Relaxed crystal structures

LuCo6Ge6 (P6/mmm), relaxed in r2SCAN:
{"group": "P6/mmm", "cell": {"a": 5.026, "c": 7.737}, "sites": [["Lu", "1a", 0, 0, 0], ["Co", "6i", 0.5, 0, 0.2507], ["Ge", "2c", "1/3", "2/3", 0], ["Ge", "2d", "1/3", "2/3", 0.5], ["Ge", "2e", 0, 0, 0.3436]]}

LuCoGa (Pnma), relaxed in r2SCAN:
{"group": "Pnma", "cell": {"a": 6.49, "b": 4.064, "c": 7.45}, "sites": [["Lu", "4c", 0.0233, 0.25, 0.6829], ["Ga", "4c", 0.154, 0.25, 0.0631], ["Co", "4c", 0.7723, 0.25, 0.121]]}

LuCoSi (P63/mmc), relaxed in r2SCAN:
{"group": "P6_3/mmc", "cell": {"a": 4.027, "c": 6.894}, "sites": [["Lu", "2a", 0, 0, 0], ["Co", "2c", "1/3", "2/3", 0.25], ["Si", "2d", "1/3", "2/3", 0.75]]}

LuCoBe (Pnma), relaxed in r2SCAN:
{"group": "Pnma", "cell": {"a": 6.575, "b": 3.955, "c": 6.634}, "sites": [["Lu", "4c", 0.0075, 0.25, 0.6958], ["Be", "4c", 0.1854, 0.25, 0.0913], ["Co", "4c", 0.8393, 0.25, 0.0674]]}

Lu4Co3 (I-43d), relaxed in r2SCAN:
{"group": "I-43d", "cell": {"a": 8.1}, "sites": [["Lu", "16c", 0.0629, 0.0629, 0.0629], ["Co", "12a", 0.375, 0, 0.25]]}

LuCoGe (Pnma), relaxed in r2SCAN:
{"group": "Pnma", "cell": {"a": 6.753, "b": 4.162, "c": 7.116}, "sites": [["Lu", "4c", 0.0109, 0.25, 0.7018], ["Ge", "4c", 0.2078, 0.25, 0.1038], ["Co", "4c", 0.844, 0.25, 0.0623]]}

LuCo2Be4 (P42/mnm), relaxed in r2SCAN:
{"group": "P4_2/mnm", "cell": {"a": 6.609, "c": 3.515}, "sites": [["Lu", "2b", 0, 0, 0.5], ["Be", "8i", 0.0941, 0.365, 0], ["Co", "4g", 0.227, 0.773, 0]]}

LuCoGa (P-62m), relaxed in r2SCAN:
{"group": "P-62m", "cell": {"a": 6.936, "c": 3.58}, "sites": [["Lu", "3g", 0.5944, 0, 0.5], ["Ga", "3f", 0.2513, 0, 0], ["Co", "2c", "1/3", "2/3", 0], ["Co", "1b", 0, 0, 0.5]]}

LuCo4Ge7 (P-43m), relaxed in r2SCAN:
{"group": "P-43m", "cell": {"a": 5.7}, "sites": [["Lu", "1a", 0, 0, 0], ["Co", "4e", 0.2629, 0.2629, 0.2629], ["Ge", "1b", 0.5, 0.5, 0.5], ["Ge", "3c", 0, 0.5, 0.5], ["Ge", "3d", 0.5, 0, 0]]}

LuCoSi (P63mc), relaxed in r2SCAN:
{"group": "P6_3mc", "cell": {"a": 4.124, "c": 6.638}, "sites": [["Lu", "2a", 0, 0, 0], ["Co", "2b", "1/3", "2/3", 0.2738], ["Si", "2b", "1/3", "2/3", 0.7392]]}

LuCoAl (Pnma), relaxed in r2SCAN:
{"group": "Pnma", "cell": {"a": 6.543, "b": 3.944, "c": 7.732}, "sites": [["Lu", "4c", 0.0317, 0.25, 0.6752], ["Al", "4c", 0.1369, 0.25, 0.0545], ["Co", "4c", 0.768, 0.25, 0.1331]]}

Lu3Co4Al5 (Pm), relaxed in r2SCAN:
{"group": "Pm", "cell": {"a": 6.321, "b": 3.969, "c": 7.583, "beta": 93.38}, "sites": [["Al", "1a", 0.032, 0, 0.675], ["Lu", "1b", 0.4519, 0.5, 0.1804], ["Lu", "1b", 0.9618, 0.5, 0.3527], ["Lu", "1a", 0.5111, 0, 0.8304], ["Al", "1a", 0.1155, 0, 0.0466], ["Al", "1b", 0.3636, 0.5, 0.5647], ["Al", "1b", 0.8427, 0.5, 0.964], ["Al", "1a", 0.6409, 0, 0.4654], ["Co", "1a", 0.7551, 0, 0.1542], ["Co", "1b", 0.7531, 0.5, 0.6494], ["Co", "1b", 0.1797, 0.5, 0.8443], ["Co", "1a", 0.2604, 0, 0.3777]]}

Lu4Co4Al3 (Pm), relaxed in r2SCAN:
{"group": "Pm", "cell": {"a": 6.541, "b": 3.961, "c": 7.59, "beta": 88.39}, "sites": [["Lu", "1a", 0.032, 0, 0.675], ["Lu", "1b", 0.4736, 0.5, 0.1686], ["Lu", "1b", 0.9812, 0.5, 0.3025], ["Lu", "1a", 0.5151, 0, 0.813], ["Al", "1b", 0.3588, 0.5, 0.551], ["Al", "1b", 0.8475, 0.5, 0.9278], ["Al", "1a", 0.6498, 0, 0.4324], ["Co", "1a", 0.7715, 0, 0.1117], ["Co", "1b", 0.732, 0.5, 0.6144], ["Co", "1b", 0.2221, 0.5, 0.8615], ["Co", "1a", 0.2778, 0, 0.3717]]}

LuCoB2 (Pnma), relaxed in r2SCAN:
{"group": "Pnma", "cell": {"a": 5.657, "b": 5.123, "c": 5.939}, "sites": [["Lu", "4c", 0.0032, 0.25, 0.6585], ["Co", "4c", 0.1802, 0.25, 0.1743], ["B", "8d", 0.3677, 0.0851, 0.4581]]}

LuCo2Al2 (P-3m1), relaxed in r2SCAN:
{"group": "P-3m1", "cell": {"a": 4.417, "c": 4.82}, "sites": [["Lu", "1a", 0, 0, 0], ["Co", "2d", "1/3", "2/3", 0.1571], ["Al", "2d", "1/3", "2/3", 0.6482]]}
